Relaxed point defects in AgCuZrTe3 (C2/m)

Each is one defect in a periodic cell, named by the atoms that it adds and removes. Nearby atoms may have rearranged, and its site needn't be the most stable one. Unless it was free, the lattice is the bulk crystal's, which may come from another functional.

One Te vacancy (Ag8Cu8Te23Zr8, charge +2), loosely relaxed in r2SCAN+rVV10:
47
Lattice="-0.7773 -8.1906 7.5726 0.7773 -8.1906 -7.5726 10.2684 -6.143 0.0516" pbc="T T T"
Te 9.09 -12.347 -6.163
Te 5.648 -10.294 -5.956
Ag 5.018 -8.196 -4.235
Ag 4.539 -12.396 -4.105
Ag 6.583 -14.204 -3.452
Ag 6.45 -10.43 -3.289
Te 9.078 -10.281 -2.55
Te 9.114 -18.495 -2.522
Te 9.153 -14.36 -2.544
Te 5.549 -16.378 -1.7
Te 5.339 -12.34 -1.462
Te 5.359 -8.202 -1.515
Te 1.885 -10.246 -1.285
Te 1.897 -6.108 -1.306
Te 1.84 -14.415 -1.076
Cu 9.414 -20.57 -0.995
Cu 9.471 -16.423 -0.993
Cu 9.498 -12.308 -0.985
Cu 9.397 -8.199 -1.036
Zr 7.355 -18.461 -0.366
Zr 7.369 -14.298 -0.398
Zr 7.329 -10.241 -0.372
Zr 7.284 -6.157 -0.422
Zr 3.479 -16.432 0.123
Zr 2.922 -8.185 0.412
Zr 2.893 -12.247 0.496
Zr 2.915 -4.113 0.47
Cu 0.462 -13.708 0.943
Cu 0.53 -2.55 0.895
Cu 0.753 -10.151 1.059
Cu 0.793 -6.098 1.053
Te 8.326 -16.376 1.34
Te 8.376 -12.304 1.359
Te 8.333 -8.163 1.38
Te 4.9 -10.259 1.524
Te 4.887 -6.142 1.517
Te 4.841 -14.303 1.594
Te 1.222 -8.121 2.62
Te 1.135 -12.109 2.724
Te 1.163 -4.117 2.711
Ag 3.911 -8.208 3.285
Ag 3.744 -12.198 3.461
Ag 5.765 -10.363 4.143
Ag 5.674 -14.147 4.24
Te 8.294 -14.373 4.986
Te 4.565 -12.244 6.097
Te 1.083 -10.181 6.383

One Ag vacancy (Ag7Cu8Te24Zr8, charge -1), loosely relaxed in r2SCAN+rVV10:
47
Lattice="-0.7773 -8.1906 7.5726 0.7773 -8.1906 -7.5726 10.2684 -6.143 0.0516" pbc="T T T"
Te 9.138 -12.327 -6.243
Te 5.652 -10.185 -6.012
Te 2.145 -8.156 -4.926
Ag 4.635 -12.237 -4.178
Ag 6.43 -14.31 -3.352
Ag 6.376 -10.119 -3.372
Te 9.06 -18.467 -2.563
Te 9.071 -14.374 -2.562
Te 9.044 -10.279 -2.574
Te 5.349 -8.182 -1.575
Te 5.374 -16.366 -1.501
Te 5.373 -12.269 -1.508
Te 1.89 -14.33 -1.278
Te 1.903 -10.238 -1.283
Te 1.903 -6.124 -1.281
Cu 9.467 -20.512 -1.006
Cu 9.476 -16.418 -1.007
Cu 9.476 -12.321 -1.012
Cu 9.484 -8.225 -1.017
Zr 7.305 -18.444 -0.378
Zr 7.31 -14.32 -0.38
Zr 7.299 -10.187 -0.409
Zr 7.294 -6.178 -0.417
Zr 2.957 -12.32 0.445
Zr 2.963 -8.191 0.426
Zr 2.958 -4.068 0.445
Zr 2.956 -16.382 0.467
Cu 0.785 -14.339 1.083
Cu 0.8 -10.2 1.057
Cu 0.796 -6.107 1.056
Cu 0.797 -1.983 1.075
Te 8.377 -16.389 1.334
Te 8.368 -12.275 1.327
Te 8.388 -8.184 1.336
Te 4.875 -14.399 1.555
Te 4.889 -10.246 1.557
Te 4.899 -6.138 1.551
Te 1.202 -12.251 2.609
Te 1.207 -8.149 2.611
Te 1.208 -4.052 2.613
Ag 3.852 -12.336 3.391
Ag 3.846 -8.186 3.4
Ag 5.6 -14.446 4.195
Ag 5.64 -10.25 4.224
Te 8.268 -14.37 4.996
Te 4.588 -12.295 6.061
Te 1.118 -10.22 6.289

One Cu vacancy (Ag8Cu7Te24Zr8, charge -1), loosely relaxed in r2SCAN+rVV10:
47
Lattice="-0.7773 -8.1906 7.5726 0.7773 -8.1906 -7.5726 10.2684 -6.143 0.0516" pbc="T T T"
Te 9.154 -12.29 -6.247
Te 5.677 -10.244 -6.021
Te 1.99 -8.141 -4.942
Ag 4.597 -12.304 -4.162
Ag 4.641 -8.179 -4.161
Ag 6.437 -14.33 -3.37
Ag 6.454 -10.273 -3.372
Te 9.068 -18.478 -2.57
Te 9.072 -14.381 -2.576
Te 9.066 -10.246 -2.556
Te 5.372 -16.374 -1.497
Te 5.366 -12.283 -1.493
Te 5.378 -8.181 -1.501
Te 1.896 -14.333 -1.285
Te 1.893 -10.225 -1.287
Te 1.887 -6.125 -1.286
Cu 9.482 -20.537 -1.028
Cu 9.474 -16.421 -1.017
Cu 9.46 -12.313 -1.038
Zr 7.325 -18.436 -0.403
Zr 7.328 -14.329 -0.404
Zr 7.364 -10.211 -0.417
Zr 7.354 -6.158 -0.408
Zr 2.934 -16.419 0.438
Zr 2.938 -12.29 0.445
Zr 2.944 -8.178 0.443
Zr 2.92 -4.053 0.435
Cu 0.789 -14.296 1.059
Cu 0.786 -10.198 1.058
Cu 0.785 -6.104 1.058
Cu 0.781 -2.004 1.087
Te 8.369 -16.391 1.329
Te 8.37 -12.294 1.321
Te 8.39 -8.203 1.316
Te 4.893 -14.335 1.537
Te 4.889 -10.238 1.538
Te 4.885 -6.144 1.537
Te 1.188 -12.24 2.619
Te 1.19 -8.144 2.616
Te 1.186 -4.053 2.624
Ag 3.828 -12.277 3.408
Ag 3.829 -8.191 3.406
Ag 5.712 -14.282 4.183
Ag 5.652 -10.236 4.209
Te 8.306 -14.445 5.046
Te 4.589 -12.285 6.08
Te 1.066 -10.22 6.318

One Zr vacancy (Ag8Cu8Te24Zr7, charge -4), relaxed in r2SCAN+rVV10:
47
Lattice="-0.7773 -8.1906 7.5726 0.7773 -8.1906 -7.5726 10.2684 -6.143 0.0516" pbc="T T T"
Te 9.122 -12.32 -6.249
Te 5.708 -10.289 -6.031
Te 1.868 -8.152 -4.835
Ag 4.543 -8.204 -4.438
Ag 4.701 -12.307 -4.202
Ag 6.456 -10.214 -3.401
Ag 6.412 -14.444 -3.335
Te 9.077 -18.482 -2.552
Te 9.085 -10.254 -2.558
Te 9.051 -14.37 -2.543
Te 5.36 -8.183 -1.597
Te 5.376 -12.282 -1.502
Te 5.313 -16.386 -1.432
Te 1.904 -10.216 -1.284
Te 1.907 -6.148 -1.286
Te 1.886 -14.349 -1.194
Cu 9.508 -20.517 -0.987
Cu 9.483 -16.419 -1.005
Cu 9.486 -12.308 -1.025
Cu 9.515 -8.229 -0.975
Zr 7.286 -18.441 -0.384
Zr 7.278 -14.34 -0.374
Zr 7.302 -10.178 -0.412
Zr 7.315 -6.161 -0.393
Zr 2.922 -12.373 0.409
Zr 2.964 -8.194 0.428
Zr 2.924 -4.015 0.404
Cu 0.795 -14.352 1.134
Cu 0.812 -10.209 1.063
Cu 0.805 -6.097 1.054
Cu 0.838 -1.97 1.153
Te 8.381 -16.395 1.337
Te 8.388 -12.268 1.307
Te 8.351 -8.212 1.349
Te 4.919 -14.313 1.548
Te 4.898 -10.219 1.535
Te 4.894 -6.185 1.535
Te 1.229 -12.245 2.629
Te 1.189 -8.147 2.602
Te 1.239 -4.064 2.637
Ag 3.913 -12.286 3.372
Ag 3.787 -8.207 3.445
Ag 5.692 -14.361 4.173
Ag 5.664 -10.133 4.227
Te 8.313 -14.378 5.024
Te 4.593 -12.296 6.059
Te 1.108 -10.193 6.389

One Zr vacancy (Ag8Cu8Te24Zr7, charge -2), loosely relaxed in r2SCAN+rVV10:
47
Lattice="-0.7773 -8.1906 7.5726 0.7773 -8.1906 -7.5726 10.2684 -6.143 0.0516" pbc="T T T"
Te 9.161 -12.316 -6.237
Te 5.759 -10.33 -6.014
Te 1.909 -8.161 -4.84
Ag 4.576 -8.21 -4.649
Ag 4.699 -12.327 -4.216
Ag 6.414 -10.197 -3.36
Ag 6.377 -14.464 -3.276
Te 9.06 -18.483 -2.552
Te 9.059 -10.252 -2.551
Te 9.028 -14.361 -2.54
Te 5.341 -8.174 -1.585
Te 5.362 -12.259 -1.504
Te 5.263 -16.389 -1.41
Te 1.872 -10.211 -1.293
Te 1.871 -6.142 -1.29
Te 1.885 -14.347 -1.203
Cu 9.494 -20.518 -0.994
Cu 9.455 -16.418 -1.006
Cu 9.451 -12.305 -1.012
Cu 9.511 -8.225 -0.98
Zr 7.281 -18.431 -0.365
Zr 7.299 -10.186 -0.38
Zr 7.318 -6.17 -0.376
Zr 7.28 -14.347 -0.342
Zr 2.947 -12.347 0.362
Zr 2.982 -8.187 0.397
Zr 2.953 -4.044 0.355
Cu 0.834 -14.354 1.115
Cu 0.817 -10.209 1.063
Cu 0.803 -6.093 1.061
Cu 0.875 -1.971 1.117
Te 8.39 -12.258 1.331
Te 8.394 -16.405 1.354
Te 8.388 -8.206 1.361
Te 4.958 -14.288 1.558
Te 4.915 -10.222 1.567
Te 4.902 -6.186 1.568
Te 1.237 -12.267 2.627
Te 1.189 -8.147 2.6
Te 1.249 -4.039 2.633
Ag 3.921 -12.275 3.354
Ag 3.773 -8.215 3.441
Ag 5.664 -14.378 4.203
Ag 5.642 -10.112 4.276
Te 8.297 -14.382 5.021
Te 4.585 -12.3 6.058
Te 1.116 -10.197 6.373

One Zr vacancy (Ag8Cu8Te24Zr7, charge -3, atomic moments summing to 0.7 μB), relaxed in r2SCAN+rVV10:
47
Lattice="-0.7773 -8.1906 7.5726 0.7773 -8.1906 -7.5726 10.2684 -6.143 0.0516" pbc="T T T"
Te 9.142 -12.318 -6.246
Te 5.739 -10.326 -6.02
Te 1.891 -8.159 -4.828
Ag 4.567 -8.209 -4.61
Ag 4.696 -12.324 -4.198
Ag 6.416 -10.196 -3.371
Ag 6.398 -14.459 -3.306
Te 9.072 -18.479 -2.554
Te 9.061 -10.257 -2.559
Te 9.041 -14.365 -2.539
Te 5.352 -8.175 -1.588
Te 5.378 -12.274 -1.496
Te 5.302 -16.386 -1.415
Te 1.891 -10.216 -1.283
Te 1.892 -6.141 -1.284
Te 1.883 -14.351 -1.205
Cu 9.497 -20.517 -0.995
Cu 9.47 -16.418 -1.003
Cu 9.469 -12.305 -1.02
Cu 9.508 -8.23 -0.986
Zr 7.287 -18.432 -0.379
Zr 7.283 -14.345 -0.359
Zr 7.299 -10.182 -0.397
Zr 7.314 -6.169 -0.389
Zr 2.938 -12.37 0.39
Zr 2.975 -8.189 0.423
Zr 2.946 -4.023 0.384
Cu 0.814 -14.364 1.118
Cu 0.814 -10.212 1.067
Cu 0.804 -6.092 1.058
Cu 0.86 -1.966 1.127
Te 8.388 -16.398 1.348
Te 8.391 -12.265 1.318
Te 8.375 -8.202 1.355
Te 4.941 -14.287 1.557
Te 4.901 -10.214 1.553
Te 4.896 -6.19 1.554
Te 1.227 -12.267 2.628
Te 1.181 -8.146 2.605
Te 1.242 -4.043 2.636
Ag 3.913 -12.273 3.372
Ag 3.772 -8.213 3.456
Ag 5.667 -14.378 4.192
Ag 5.656 -10.116 4.25
Te 8.3 -14.378 5.021
Te 4.598 -12.295 6.063
Te 1.109 -10.197 6.372

One Zr vacancy (Ag8Cu8Te24Zr7, charge -1, atomic moments summing to 0.7 μB), relaxed in r2SCAN+rVV10:
47
Lattice="-0.7773 -8.1906 7.5726 0.7773 -8.1906 -7.5726 10.2684 -6.143 0.0516" pbc="T T T"
Te 9.115 -12.309 -6.227
Te 5.747 -10.308 -6.018
Te 1.979 -8.15 -5.032
Ag 4.616 -8.202 -4.578
Ag 4.713 -12.331 -4.221
Ag 6.415 -10.201 -3.358
Ag 6.424 -14.467 -3.298
Te 9.071 -14.366 -2.555
Te 9.057 -10.262 -2.558
Te 9.066 -18.491 -2.545
Te 5.337 -8.176 -1.593
Te 5.352 -12.287 -1.513
Te 5.263 -16.38 -1.423
Te 1.877 -10.234 -1.301
Te 1.872 -6.135 -1.309
Te 1.866 -14.399 -1.107
Cu 9.472 -20.518 -0.983
Cu 9.459 -16.42 -1.004
Cu 9.453 -12.312 -1.017
Cu 9.491 -8.237 -0.992
Zr 7.271 -18.41 -0.365
Zr 7.289 -14.344 -0.358
Zr 7.289 -10.198 -0.389
Zr 7.312 -6.167 -0.379
Zr 2.955 -12.334 0.397
Zr 2.976 -8.196 0.39
Zr 2.953 -4.063 0.373
Cu 0.803 -6.105 1.047
Cu 0.808 -10.199 1.055
Cu 0.812 -2.068 1.134
Cu 0.748 -14.232 1.151
Te 8.394 -12.264 1.325
Te 8.391 -16.391 1.351
Te 8.366 -8.217 1.361
Te 4.981 -14.284 1.558
Te 4.922 -10.216 1.562
Te 4.908 -6.191 1.553
Te 1.198 -8.146 2.589
Te 1.243 -12.199 2.66
Te 1.255 -4.096 2.654
Ag 3.93 -12.28 3.359
Ag 3.79 -8.199 3.428
Ag 5.682 -14.364 4.212
Ag 5.65 -10.112 4.273
Te 8.307 -14.379 5.026
Te 4.578 -12.291 6.061
Te 1.101 -10.174 6.421

One interstitial Te atom (Ag8Cu8Te25Zr8, charge -2), loosely relaxed in r2SCAN+rVV10:
49
Lattice="-0.7773 -8.1906 7.5726 0.7773 -8.1906 -7.5726 10.2684 -6.143 0.0516" pbc="T T T"
Te 8.974 -12.732 -6.267
Te 5.756 -10.303 -6.071
Te 2.044 -8.254 -4.84
Ag 4.694 -8.29 -4.261
Ag 4.622 -12.317 -4.206
Ag 6.359 -14.415 -3.415
Ag 6.489 -10.349 -3.422
Te 9.013 -14.331 -2.682
Te 9.108 -10.276 -2.664
Te 9.174 -18.456 -2.495
Te 5.299 -8.26 -1.597
Te 5.436 -16.442 -1.484
Te 5.227 -12.247 -1.515
Te 1.909 -6.104 -1.378
Te 1.923 -14.396 -1.276
Te 1.817 -10.143 -1.209
Cu 9.444 -20.626 -1.06
Cu 9.488 -12.308 -1.122
Cu 9.491 -8.278 -1.07
Cu 9.389 -16.262 -1.026
Zr 7.251 -6.341 -0.582
Zr 7.229 -14.186 -0.51
Zr 7.315 -10.249 -0.488
Zr 7.522 -18.495 -0.242
Zr 2.995 -16.421 0.437
Zr 2.938 -8.128 0.436
Zr 3.007 -4.092 0.401
Zr 2.781 -12.219 0.625
Cu 0.665 -14.882 0.909
Cu 0.792 -5.962 0.929
Cu 0.824 -2.001 1.104
Te 8.408 -12.245 1.249
Cu 0.755 -9.919 1.165
Te 8.248 -16.078 1.31
Te 8.4 -8.291 1.269
Te -0.072 -12.519 1.394
Te 4.839 -14.306 1.476
Te 4.977 -10.177 1.452
Te 4.884 -6.205 1.497
Te 1.195 -7.848 2.613
Te 1.231 -4.041 2.589
Te 1.893 -11.369 3.218
Ag 4.391 -12.347 3.382
Ag 3.767 -8.363 3.458
Ag 5.822 -14.591 4.062
Ag 5.853 -10.09 4.17
Te 8.389 -14.44 4.922
Te 4.736 -12.276 6.073
Te 1.085 -10.217 6.359

One interstitial Ag atom (Ag9Cu8Te24Zr8, charge +1), relaxed in r2SCAN+rVV10:
49
Lattice="-0.7773 -8.1906 7.5726 0.7773 -8.1906 -7.5726 10.2684 -6.143 0.0516" pbc="T T T"
Te 9.172 -12.291 -6.27
Te 5.683 -10.246 -6.022
Te 1.966 -8.142 -4.962
Ag 4.665 -12.292 -4.161
Ag 4.596 -8.205 -4.166
Ag 6.467 -14.325 -3.362
Ag 6.451 -10.227 -3.358
Te 9.016 -18.391 -2.577
Te 9.089 -14.371 -2.564
Te 9.084 -10.29 -2.567
Te 5.37 -16.38 -1.5
Te 5.391 -12.28 -1.491
Te 5.364 -8.18 -1.505
Te 1.955 -14.337 -1.265
Te 1.902 -10.22 -1.302
Te 1.875 -6.14 -1.255
Cu 9.495 -20.51 -1.065
Cu 9.493 -16.389 -0.991
Cu 9.479 -12.327 -1.001
Cu 9.496 -8.258 -0.996
Zr 7.306 -18.424 -0.383
Zr 7.317 -14.364 -0.405
Zr 7.319 -10.205 -0.41
Zr 7.313 -6.144 -0.386
Zr 2.955 -12.264 0.446
Zr 2.963 -8.2 0.428
Zr 2.961 -4.097 0.431
Zr 2.953 -16.417 0.454
Cu 0.788 -14.301 1.04
Cu 0.781 -10.242 1.036
Cu 0.781 -1.988 1.043
Cu 0.784 -6.116 1.116
Te 8.372 -16.399 1.348
Te 8.316 -12.295 1.306
Te 8.373 -8.193 1.345
Te 4.882 -14.349 1.531
Te 4.898 -10.238 1.545
Te 4.906 -6.145 1.545
Te 1.185 -12.261 2.609
Te 1.254 -8.239 2.624
Te 1.258 -3.986 2.629
Ag 3.812 -12.294 3.398
Ag 3.884 -8.171 3.398
Ag 9.87 -12.292 3.822
Ag 5.613 -14.33 4.2
Ag 5.61 -10.257 4.22
Te 8.239 -14.448 4.989
Te 4.59 -12.292 6.067
Te 1.124 -10.237 6.273

One interstitial Zr atom (Ag8Cu8Te24Zr9, charge +4), loosely relaxed in r2SCAN+rVV10:
49
Lattice="-0.7773 -8.1906 7.5726 0.7773 -8.1906 -7.5726 10.2684 -6.143 0.0516" pbc="T T T"
Te 9.193 -12.291 -6.303
Te 5.683 -10.258 -5.991
Te 1.971 -8.146 -4.975
Ag 4.593 -8.197 -4.182
Ag 4.651 -12.294 -4.144
Ag 6.484 -14.307 -3.361
Ag 6.45 -10.235 -3.343
Te 9.022 -18.375 -2.593
Te 9.094 -14.35 -2.564
Te 9.075 -10.286 -2.553
Te 5.364 -16.37 -1.532
Te 5.4 -12.278 -1.478
Te 5.362 -8.168 -1.535
Te 1.963 -14.336 -1.304
Te 1.906 -10.209 -1.301
Te 1.859 -6.141 -1.222
Cu 9.499 -20.503 -1.074
Cu 9.506 -16.357 -0.99
Cu 9.472 -12.321 -1.006
Cu 9.505 -8.262 -0.995
Zr 7.304 -14.393 -0.417
Zr 7.293 -10.154 -0.412
Zr 7.261 -6.138 -0.36
Zr 7.241 -18.409 -0.341
Zr 3.029 -8.216 0.385
Zr 3.01 -4.102 0.405
Zr 2.979 -16.469 0.455
Zr 2.971 -12.236 0.457
Cu 0.8 -14.314 1.034
Cu 0.769 -10.28 1.036
Cu 0.773 -1.986 1.043
Cu 0.782 -6.121 1.123
Te 8.37 -16.415 1.349
Te 8.312 -12.291 1.339
Te 8.373 -8.162 1.346
Te 4.872 -14.349 1.521
Te 4.908 -10.245 1.579
Te 4.905 -6.137 1.559
Te 1.179 -12.288 2.606
Te 1.246 -8.252 2.634
Te 1.226 -3.992 2.659
Ag 3.795 -12.309 3.399
Ag 3.898 -8.165 3.368
Zr 9.877 -12.289 3.831
Ag 5.623 -14.327 4.185
Ag 5.591 -10.26 4.253
Te 8.27 -14.442 4.96
Te 4.584 -12.297 6.055
Te 1.125 -10.267 6.273

Te in place of one Ag atom (Ag7Cu8Te25Zr8, charge +1), loosely relaxed in r2SCAN+rVV10:
48
Lattice="-0.7773 -8.1906 7.5726 0.7773 -8.1906 -7.5726 10.2684 -6.143 0.0516" pbc="T T T"
Te 9.135 -12.225 -6.25
Te 5.816 -10.3 -6.067
Te 1.385 -8.198 -5.246
Ag 4.707 -12.239 -4.188
Te 3.757 -8.088 -4.044
Ag 6.388 -10.069 -3.372
Ag 6.434 -14.346 -3.331
Te 9.109 -18.471 -2.606
Te 9.068 -14.38 -2.552
Te 9.07 -10.297 -2.598
Te 5.345 -16.355 -1.468
Te 5.397 -12.262 -1.509
Te 5.505 -8.202 -1.375
Te 1.922 -10.239 -1.264
Te 1.908 -6.127 -1.269
Te 1.955 -14.38 -1.247
Cu 9.491 -20.504 -1.046
Cu 9.51 -16.436 -1.025
Cu 9.497 -12.325 -1.008
Cu 9.503 -8.255 -1.05
Zr 7.322 -18.392 -0.462
Zr 7.365 -14.351 -0.371
Zr 7.358 -10.291 -0.404
Zr 7.364 -6.148 -0.395
Zr 3.001 -12.299 0.433
Zr 2.971 -8.185 0.447
Zr 3.006 -4.089 0.424
Zr 2.997 -16.409 0.642
Cu 0.735 -14.14 0.994
Cu 0.769 -2.204 0.981
Cu 0.829 -10.219 1.078
Cu 0.824 -6.101 1.079
Te 8.429 -16.416 1.333
Te 8.389 -8.214 1.329
Te 8.429 -12.309 1.363
Te 5.015 -14.302 1.513
Te 4.946 -10.256 1.544
Te 4.924 -6.142 1.555
Te 1.256 -12.244 2.644
Te 1.221 -8.156 2.624
Te 1.264 -4.069 2.647
Ag 3.931 -12.331 3.386
Ag 3.849 -8.189 3.408
Ag 5.626 -14.5 4.214
Ag 5.679 -10.209 4.208
Te 8.305 -14.385 4.994
Te 4.618 -12.295 6.06
Te 1.182 -10.193 6.299

Te in place of one Cu atom (Ag8Cu7Te25Zr8, charge +1), loosely relaxed in r2SCAN+rVV10:
48
Lattice="-0.7773 -8.1906 7.5726 0.7773 -8.1906 -7.5726 10.2684 -6.143 0.0516" pbc="T T T"
Te 9.161 -12.344 -6.276
Te 5.699 -10.234 -5.987
Te 1.894 -8.218 -5.057
Ag 4.48 -8.201 -4.152
Ag 4.529 -12.333 -4.102
Ag 6.446 -14.292 -3.342
Ag 6.306 -10.222 -3.325
Te 8.93 -10.772 -2.821
Te 9.072 -18.398 -2.554
Te 9.081 -14.417 -2.555
Te 5.424 -16.34 -1.487
Te 5.337 -8.202 -1.5
Te 9.339 -8.204 -1.462
Te 5.374 -12.279 -1.438
Te 1.921 -14.3 -1.29
Te 1.922 -6.146 -1.282
Te 1.9 -10.226 -1.246
Cu 9.503 -20.385 -0.987
Cu 9.528 -12.429 -0.968
Cu 9.513 -16.406 -0.933
Zr 7.343 -10.17 -0.404
Zr 7.374 -6.256 -0.402
Zr 7.317 -18.383 -0.338
Zr 7.33 -14.33 -0.344
Zr 3.006 -16.363 0.447
Zr 2.949 -12.286 0.478
Zr 2.946 -8.193 0.474
Zr 3.022 -4.115 0.458
Cu 0.766 -2.029 0.859
Cu 0.792 -14.298 1.05
Cu 0.818 -10.199 1.116
Cu 0.813 -6.1 1.069
Te 8.394 -12.248 1.316
Te 8.401 -16.379 1.407
Te 4.896 -14.341 1.576
Te 4.925 -10.239 1.569
Te 8.141 -8.229 1.63
Te 4.94 -6.146 1.554
Te 1.161 -3.99 2.549
Te 1.188 -12.269 2.642
Te 1.217 -8.133 2.651
Ag 3.865 -8.171 3.417
Ag 3.809 -12.252 3.47
Ag 5.531 -14.382 4.252
Ag 5.647 -10.237 4.257
Te 8.172 -13.87 4.732
Te 4.669 -12.321 6.14
Te 1.55 -10.244 6.255

Ag in place of one Te atom (Ag9Cu8Te23Zr8, charge +1), relaxed in r2SCAN+rVV10:
48
Lattice="-0.7773 -8.1906 7.5726 0.7773 -8.1906 -7.5726 10.2684 -6.143 0.0516" pbc="T T T"
Te 9.173 -12.264 -6.233
Te 5.677 -10.243 -5.989
Te 1.921 -8.176 -4.941
Ag 4.61 -12.237 -4.191
Ag 4.498 -8.266 -4.029
Ag 6.397 -14.328 -3.384
Ag 6.407 -10.125 -3.262
Te 9.046 -18.482 -2.584
Te 9.038 -14.409 -2.59
Te 9.067 -10.31 -2.558
Te 5.33 -16.399 -1.518
Te 5.358 -12.253 -1.529
Te 1.878 -14.366 -1.293
Te 1.921 -10.229 -1.32
Ag 5.412 -8.249 -1.344
Te 1.909 -6.17 -1.301
Cu 9.477 -20.501 -1.022
Cu 9.482 -16.437 -1.036
Cu 9.498 -12.385 -1.034
Cu 9.424 -8.242 -1.029
Zr 7.303 -18.426 -0.411
Zr 7.3 -14.391 -0.403
Zr 7.331 -6.065 -0.352
Zr 7.374 -10.37 -0.343
Zr 2.947 -12.326 0.414
Zr 2.901 -8.208 0.442
Zr 2.924 -4.094 0.433
Zr 2.914 -16.41 0.462
Cu 0.797 -10.25 1.024
Cu 0.805 -14.308 1.071
Cu 0.803 -6.12 1.057
Cu 0.728 -2.041 1.077
Te 8.391 -16.424 1.32
Te 8.409 -12.382 1.343
Te 8.302 -8.209 1.289
Te 4.897 -10.243 1.458
Te 4.872 -6.189 1.468
Te 4.903 -14.393 1.587
Te 1.214 -12.253 2.609
Te 1.208 -8.196 2.594
Te 1.18 -4.082 2.621
Ag 3.865 -12.366 3.365
Ag 3.856 -8.212 3.371
Ag 5.632 -10.27 4.18
Ag 5.57 -14.529 4.332
Te 8.249 -14.374 5.022
Te 4.558 -12.342 6.043
Te 1.081 -10.234 6.31

Ag in place of one Te atom (Ag9Cu8Te23Zr8, charge -1), relaxed in r2SCAN+rVV10:
48
Lattice="-0.7773 -8.1906 7.5726 0.7773 -8.1906 -7.5726 10.2684 -6.143 0.0516" pbc="T T T"
Te 9.113 -12.342 -6.262
Te 5.672 -10.22 -6.05
Te 1.916 -8.165 -4.99
Ag 4.656 -12.157 -4.195
Ag 4.468 -8.27 -4.098
Ag 6.391 -14.269 -3.325
Ag 6.448 -9.949 -3.308
Te 9.04 -18.477 -2.569
Te 9.045 -14.392 -2.56
Te 9.067 -10.316 -2.541
Te 5.35 -16.396 -1.527
Te 5.358 -12.21 -1.529
Ag 5.281 -8.242 -1.403
Te 1.855 -14.359 -1.318
Te 1.946 -10.21 -1.296
Te 1.938 -6.188 -1.262
Cu 9.435 -20.518 -1.027
Cu 9.487 -16.428 -1.015
Cu 9.501 -12.366 -1.008
Cu 9.425 -8.243 -1.014
Zr 7.3 -18.447 -0.388
Zr 7.302 -14.348 -0.374
Zr 7.264 -10.215 -0.377
Zr 7.224 -6.222 -0.383
Zr 2.908 -16.408 0.401
Zr 2.955 -12.349 0.413
Zr 2.95 -4.075 0.435
Zr 3.027 -8.207 0.479
Cu 0.766 -14.3 1.036
Cu 0.835 -10.235 1.054
Cu 0.81 -6.129 1.078
Cu 0.766 -2.046 1.055
Te 8.402 -16.415 1.332
Te 8.371 -12.295 1.323
Te 8.356 -8.223 1.345
Te 4.878 -14.421 1.521
Te 4.907 -10.306 1.55
Te 4.901 -6.134 1.562
Te 1.213 -12.285 2.608
Te 1.24 -8.187 2.618
Te 1.209 -4.067 2.625
Ag 3.878 -12.45 3.362
Ag 3.9 -8.219 3.376
Ag 5.602 -10.349 4.246
Ag 5.608 -14.69 4.266
Te 8.246 -14.384 5.026
Te 4.548 -12.401 6.04
Te 1.081 -10.258 6.262

Ag in place of one Zr atom (Ag9Cu8Te24Zr7, charge -3), relaxed in r2SCAN+rVV10:
48
Lattice="-0.7773 -8.1906 7.5726 0.7773 -8.1906 -7.5726 10.2684 -6.143 0.0516" pbc="T T T"
Te 9.134 -12.31 -6.25
Te 5.747 -10.327 -6.017
Te 1.849 -8.147 -4.8
Ag 4.558 -8.213 -4.406
Ag 4.705 -12.321 -4.19
Ag 6.452 -10.212 -3.383
Ag 6.42 -14.446 -3.332
Te 9.059 -18.463 -2.569
Te 9.084 -10.266 -2.563
Te 9.056 -14.374 -2.545
Te 5.359 -8.193 -1.578
Te 5.38 -12.289 -1.498
Te 5.324 -16.382 -1.426
Te 1.828 -14.202 -1.334
Te 1.915 -10.216 -1.267
Te 1.914 -6.147 -1.281
Cu 9.473 -20.51 -1.005
Cu 9.489 -16.421 -1.001
Cu 9.495 -12.31 -1.022
Cu 9.509 -8.235 -0.983
Zr 7.294 -18.437 -0.391
Zr 7.308 -14.328 -0.369
Zr 7.31 -10.19 -0.412
Zr 7.327 -6.165 -0.391
Ag 2.675 -16.271 0.417
Zr 2.948 -12.353 0.419
Zr 2.964 -8.196 0.445
Zr 2.957 -4.055 0.413
Cu 0.8 -14.33 1.091
Cu 0.815 -10.218 1.075
Cu 0.811 -6.083 1.057
Cu 0.875 -1.967 1.106
Te 8.392 -16.404 1.342
Te 8.399 -12.264 1.315
Te 8.37 -8.215 1.346
Te 4.902 -10.219 1.539
Te 4.903 -6.192 1.541
Te 4.97 -14.286 1.569
Te 1.236 -12.262 2.622
Te 1.179 -8.142 2.607
Te 1.257 -4.043 2.623
Ag 3.91 -12.286 3.383
Ag 3.767 -8.207 3.464
Ag 5.676 -14.384 4.203
Ag 5.651 -10.138 4.227
Te 8.311 -14.383 5.019
Te 4.601 -12.3 6.061
Te 1.102 -10.299 6.285
